Relaxed structures: I-43d Sc4C3(100) on I4/mmm SrO2(001)

1 cell of Sc4C3(100) on 4 of SrO2(001), with [001] along [100]; the film is strained by −1.8% and −1.8% in the plane and +1.0% along its normal. The learned potential PET-MAD placed the film on the substrate, for up to three pairs of terminations. DFT then relaxed up to 6 Å on each side of the interface, with the rest of the substrate held and the rest of the film rigid, and the same atoms of each slab alone.

The interface (39 C, 48 O, 52 Sc and 24 Sr atoms), relaxed in r2SCAN+rVV10:
163
Lattice="7.0633 0 0 0 7.0633 0 0 0 57.6" pbc="T T F"
O 3.528 3.525 7.18
O 7.059 3.525 7.18
O 3.528 7.056 7.18
O 7.059 7.056 7.18
Sr 1.762 1.759 7.979
Sr 5.294 1.759 7.979
Sr 1.762 5.291 7.979
Sr 5.294 5.291 7.979
O 3.528 3.525 8.688
O 7.06 3.525 8.688
O 3.528 7.057 8.688
O 7.06 7.057 8.688
O 1.756 1.771 10.532
O 5.288 1.771 10.532
O 1.756 5.303 10.532
O 5.288 5.303 10.532
Sr 3.527 0.001 11.283
Sr 7.059 0.001 11.283
Sr 3.527 3.532 11.283
Sr 7.059 3.532 11.283
O 1.766 1.766 12.024
O 5.298 1.766 12.024
O 1.766 5.298 12.024
O 5.298 5.298 12.024
O 0 0 13.846
O 3.532 0 13.846
O 0 3.532 13.846
O 3.532 3.532 13.846
Sr 1.766 1.766 14.595
Sr 5.298 1.766 14.595
Sr 1.766 5.298 14.595
Sr 5.298 5.298 14.595
O 0 0 15.344
O 3.532 0 15.344
O 0 3.532 15.344
O 3.532 3.532 15.344
O 1.766 1.766 17.166
O 5.298 1.766 17.166
O 1.766 5.298 17.166
O 5.298 5.298 17.166
Sr 0 0 17.915
Sr 3.532 0 17.915
Sr 0 3.532 17.915
Sr 3.532 3.532 17.915
O 1.766 1.766 18.664
O 5.298 1.766 18.664
O 1.766 5.298 18.664
O 5.298 5.298 18.664
O 0 0 20.486
O 3.532 0 20.486
O 0 3.532 20.486
O 3.532 3.532 20.486
Sr 1.757 1.768 21.039
Sr 5.297 5.301 21.129
Sr 5.316 1.768 21.436
Sr 1.761 5.299 21.446
O 0.03 0.027 21.981
O 3.484 0.055 21.955
O 0.024 3.517 21.968
O 3.492 3.486 21.97
O 5.264 5.322 23.91
O 5.335 1.764 23.95
O 1.779 5.299 23.962
Sr 3.54 0.074 24.316
Sr 0.003 3.505 24.422
Sr 3.546 3.546 24.406
Sr 0.01 7.002 24.535
O 1.787 1.719 24.863
O 5.101 5.371 25.389
O 3.911 0.77 26.758
O 0.252 3.215 26.764
Sc 1.989 1.844 26.895
Sc 4.029 5.692 27.248
O 1.934 6.103 27.261
C 3.408 3.567 27.798
C 4.278 1.033 28.073
Sc 5.657 3.159 28.13
Sc 1.266 4.299 28.101
C 6.076 5.389 28.728
C 0.935 1.75 28.909
C 3.777 0.203 29.147
Sc 1.591 6.8 29.097
Sc 6.027 0.46 29.243
Sc 3.156 2.387 29.875
Sc 3.992 5.073 30.104
C 5.286 2.917 30.489
C 1.802 4.69 30.473
Sc 6.701 5.035 30.837
Sc 0.393 2.303 30.901
C 6.995 0.145 31.466
Sc 4.868 0.57 31.944
Sc 2.059 6.839 31.988
C 2.675 1.916 32.226
C 4.308 5.498 32.283
Sc 4.896 3.342 32.642
Sc 2.099 4.074 32.644
C 7.029 3.709 33.187
Sc 0.331 1.576 33.724
Sc 6.663 5.843 33.722
C 5.264 1.011 34.09
C 1.732 6.407 34.091
Sc 3.137 1.574 34.46
Sc 3.858 5.842 34.461
C 3.496 3.708 34.999
Sc 5.631 3.35 35.538
Sc 1.362 4.069 35.538
C 0.801 1.943 35.911
C 6.192 5.477 35.908
Sc 5.63 0.543 36.278
Sc 1.364 6.874 36.276
C 3.498 0.178 36.821
Sc 3.131 2.312 37.356
Sc 3.863 5.107 37.359
C 5.263 2.876 37.725
C 1.733 4.542 37.724
Sc 0.327 2.31 38.095
Sc 6.669 5.106 38.094
C 7.028 0.176 38.633
Sc 4.894 0.537 39.172
Sc 2.1 6.882 39.172
C 2.66 1.946 39.542
C 4.332 5.474 39.545
Sc 4.896 3.342 39.91
Sc 2.099 4.074 39.912
C 7.029 3.709 40.455
Sc 0.331 1.576 40.993
Sc 6.663 5.843 40.99
C 5.264 1.011 41.358
C 1.732 6.407 41.359
Sc 3.137 1.574 41.728
Sc 3.858 5.842 41.729
C 3.496 3.708 42.267
Sc 5.631 3.35 42.806
Sc 1.362 4.069 42.806
C 0.801 1.943 43.179
C 6.192 5.477 43.176
Sc 5.63 0.543 43.546
Sc 1.364 6.874 43.545
C 3.498 0.178 44.089
Sc 3.131 2.312 44.624
Sc 3.863 5.107 44.627
C 5.24 2.828 44.937
C 1.762 4.516 45.007
Sc 0.314 2.348 45.35
Sc 6.688 5.117 45.353
C 0.038 0.177 45.999
Sc 2.185 6.824 46.412
Sc 4.966 0.625 46.465
C 4.429 5.559 46.744
C 2.767 1.898 46.903
Sc 4.859 3.41 47.129
Sc 2.052 4.007 47.271
C 6.977 3.619 47.364
Sc 0.469 1.407 48.119
Sc 6.739 5.638 48.23
C 1.777 6.179 48.66
C 5.349 0.98 48.785
Sc 3.992 6.064 48.813
Sc 3.15 1.861 49.155
C 4.059 3.929 49.44
C 1.138 2.821 49.736
Sc 5.966 2.818 49.925
Sc 2.112 4.555 50.331

The strained slab of I-43d Sc4C3(100) alone (39 C and 52 Sc atoms), relaxed in r2SCAN+rVV10:
91
Lattice="7.0633 0 0 0 7.0633 0 0 0 38.4" pbc="T T F"
Sc 2.91 2.133 7.544
Sc 4.379 5.921 7.859
C 3.686 3.966 8.435
C 4.015 0.9 8.824
Sc 5.812 3.353 8.784
Sc 1.526 4.365 8.857
C 1.055 2.13 9.021
C 6.443 5.501 9.051
Sc 1.852 0.059 9.396
Sc 6.134 0.57 9.611
C 3.961 0.164 10.121
Sc 3.458 2.39 10.472
Sc 4.109 5.101 10.652
C 5.549 3.017 10.948
C 1.96 4.661 10.999
Sc 0.629 2.431 11.321
Sc 6.9 5.192 11.309
C 0.199 0.287 11.773
Sc 5.122 0.606 12.401
Sc 2.323 6.961 12.377
C 2.929 2.01 12.746
C 4.604 5.542 12.794
Sc 5.146 3.41 13.135
Sc 2.349 4.142 13.136
C 0.216 3.777 13.68
Sc 0.581 1.643 14.217
Sc 6.913 5.911 14.214
C 5.515 1.078 14.582
C 1.982 6.474 14.584
Sc 3.388 1.641 14.953
Sc 4.109 5.909 14.954
C 3.747 3.775 15.491
Sc 5.882 3.418 16.03
Sc 1.613 4.136 16.03
C 1.051 2.01 16.403
C 6.442 5.545 16.401
Sc 5.881 0.61 16.771
Sc 1.615 6.941 16.769
C 3.748 0.245 17.314
Sc 3.381 2.379 17.849
Sc 4.113 5.175 17.851
C 5.514 2.943 18.218
C 1.983 4.61 18.216
Sc 0.577 2.377 18.588
Sc 6.919 5.173 18.587
C 0.215 0.243 19.125
Sc 5.144 0.605 19.665
Sc 2.35 6.949 19.664
C 2.911 2.013 20.035
C 4.583 5.541 20.037
Sc 5.146 3.41 20.403
Sc 2.349 4.142 20.405
C 0.216 3.777 20.948
Sc 0.581 1.643 21.485
Sc 6.913 5.911 21.483
C 5.515 1.078 21.85
C 1.982 6.474 21.852
Sc 3.388 1.641 22.221
Sc 4.109 5.909 22.222
C 3.747 3.775 22.759
Sc 5.882 3.418 23.298
Sc 1.613 4.136 23.299
C 1.051 2.01 23.672
C 6.442 5.545 23.669
Sc 5.881 0.61 24.039
Sc 1.615 6.941 24.037
C 3.748 0.245 24.582
Sc 3.381 2.379 25.117
Sc 4.113 5.175 25.119
C 5.49 2.895 25.43
C 2.012 4.583 25.499
Sc 0.565 2.415 25.842
Sc 6.938 5.184 25.846
C 0.288 0.244 26.491
Sc 2.435 6.892 26.904
Sc 5.216 0.692 26.957
C 4.679 5.626 27.237
C 3.017 1.966 27.396
Sc 5.11 3.477 27.622
Sc 2.303 4.074 27.763
C 0.164 3.686 27.856
Sc 0.72 1.475 28.612
Sc 6.989 5.706 28.723
C 2.028 6.247 29.152
C 5.599 1.047 29.278
Sc 4.242 6.132 29.306
Sc 3.4 1.929 29.648
C 4.309 3.996 29.933
C 1.388 2.888 30.228
Sc 6.216 2.885 30.418
Sc 2.363 4.622 30.824
